Relaxed structures: YHf2Al4

Biaxial strain was applied to YHf2Al4 in the (001) plane. Positive strain is tensile. Indices refer to the conventional cell of the ordered crystal (I4/mmm). The atoms and the rest of the lattice relaxed, so that the only stress is the imposed one.

YHf2Al4 (I4/mmm), relaxed in BEEF-vdW (VASP):
{"group": "I4/mmm", "cell": {"a": 7.006, "c": 5.776}, "sites": [["Al", "8h", 0.1932, 0.1932, 0.5], ["Hf", "4d", 0, 0.5, 0.25], ["Y", "2a", 0, 0, 0]]}

YHf2Al4 (I4/mmm), -1.6% biaxial strain in the (001) plane, relaxed in r2SCAN (VASP):
{"group": "I4/mmm", "cell": {"a": 6.878, "c": 5.823}, "sites": [["Al", "8h", 0.1928, 0.1928, 0.5], ["Hf", "4d", 0, 0.5, 0.25], ["Y", "2a", 0, 0, 0]]}

YHf2Al4 (I4/mmm), -1.6% biaxial strain in the (001) plane, relaxed in PBEsol (VASP):
{"group": "I4/mmm", "cell": {"a": 6.859, "c": 5.769}, "sites": [["Al", "8h", 0.1938, 0.1938, 0.5], ["Hf", "4d", 0, 0.5, 0.25], ["Y", "2a", 0, 0, 0]]}

YHf2Al4 (I4/mmm), -1.6% biaxial strain in the (001) plane, relaxed in BEEF-vdW (VASP):
{"group": "I4/mmm", "cell": {"a": 6.893, "c": 5.851}, "sites": [["Al", "8h", 0.1931, 0.1931, 0.5], ["Hf", "4d", 0, 0.5, 0.25], ["Y", "2a", 0, 0, 0]]}

YHf2Al4 (I4/mmm), -0.8% biaxial strain in the (001) plane, relaxed in r2SCAN (VASP):
{"group": "I4/mmm", "cell": {"a": 6.933, "c": 5.784}, "sites": [["Al", "8h", 0.1929, 0.1929, 0.5], ["Hf", "4d", 0, 0.5, 0.25], ["Y", "2a", 0, 0, 0]]}

YHf2Al4 (I4/mmm), -0.8% biaxial strain in the (001) plane, relaxed in PBEsol (VASP):
{"group": "I4/mmm", "cell": {"a": 6.914, "c": 5.73}, "sites": [["Al", "8h", 0.1938, 0.1938, 0.5], ["Hf", "4d", 0, 0.5, 0.25], ["Y", "2a", 0, 0, 0]]}

YHf2Al4 (I4/mmm), -0.8% biaxial strain in the (001) plane, relaxed in BEEF-vdW (VASP):
{"group": "I4/mmm", "cell": {"a": 6.95, "c": 5.812}, "sites": [["Al", "8h", 0.1931, 0.1931, 0.5], ["Hf", "4d", 0, 0.5, 0.25], ["Y", "2a", 0, 0, 0]]}

YHf2Al4 (I4/mmm), +0.8% biaxial strain in the (001) plane, relaxed in r2SCAN (VASP):
{"group": "I4/mmm", "cell": {"a": 7.045, "c": 5.718}, "sites": [["Al", "8h", 0.1933, 0.1933, 0.5], ["Hf", "4d", 0, 0.5, 0.25], ["Y", "2a", 0, 0, 0]]}

YHf2Al4 (I4/mmm), +0.8% biaxial strain in the (001) plane, relaxed in PBEsol (VASP):
{"group": "I4/mmm", "cell": {"a": 7.026, "c": 5.659}, "sites": [["Al", "8h", 0.194, 0.194, 0.5], ["Hf", "4d", 0, 0.5, 0.25], ["Y", "2a", 0, 0, 0]]}

YHf2Al4 (I4/mmm), +0.8% biaxial strain in the (001) plane, relaxed in BEEF-vdW (VASP):
{"group": "I4/mmm", "cell": {"a": 7.062, "c": 5.744}, "sites": [["Al", "8h", 0.1934, 0.1934, 0.5], ["Hf", "4d", 0, 0.5, 0.25], ["Y", "2a", 0, 0, 0]]}

YHf2Al4 (I4/mmm), +1.6% biaxial strain in the (001) plane, relaxed in r2SCAN (VASP):
{"group": "I4/mmm", "cell": {"a": 7.101, "c": 5.687}, "sites": [["Al", "8h", 0.1935, 0.1935, 0.5], ["Hf", "4d", 0, 0.5, 0.25], ["Y", "2a", 0, 0, 0]]}

YHf2Al4 (I4/mmm), +1.6% biaxial strain in the (001) plane, relaxed in PBEsol (VASP):
{"group": "I4/mmm", "cell": {"a": 7.082, "c": 5.622}, "sites": [["Al", "8h", 0.1942, 0.1942, 0.5], ["Hf", "4d", 0, 0.5, 0.25], ["Y", "2a", 0, 0, 0]]}

YHf2Al4 (I4/mmm), +1.6% biaxial strain in the (001) plane, relaxed in BEEF-vdW (VASP):
{"group": "I4/mmm", "cell": {"a": 7.118, "c": 5.712}, "sites": [["Al", "8h", 0.1936, 0.1936, 0.5], ["Hf", "4d", 0, 0.5, 0.25], ["Y", "2a", 0, 0, 0]]}

YHf2Al4 (I4/mmm), +1.6% biaxial strain in the (001) plane, other dimensions held, relaxed in r2SCAN (VASP):
{"group": "I4/mmm", "cell": {"a": 7.101, "c": 5.75}, "sites": [["Al", "8h", 0.1935, 0.1935, 0.5], ["Hf", "4d", 0, 0.5, 0.25], ["Y", "2a", 0, 0, 0]]}

YHf2Al4 (I4/mmm), +1.6% biaxial strain in the (001) plane, other dimensions held, relaxed in PBEsol (VASP):
{"group": "I4/mmm", "cell": {"a": 7.082, "c": 5.694}, "sites": [["Al", "8h", 0.1944, 0.1944, 0.5], ["Hf", "4d", 0, 0.5, 0.25], ["Y", "2a", 0, 0, 0]]}

YHf2Al4 (I4/mmm), +1.6% biaxial strain in the (001) plane, other dimensions held, relaxed in BEEF-vdW (VASP):
{"group": "I4/mmm", "cell": {"a": 7.118, "c": 5.777}, "sites": [["Al", "8h", 0.1936, 0.1936, 0.5], ["Hf", "4d", 0, 0.5, 0.25], ["Y", "2a", 0, 0, 0]]}
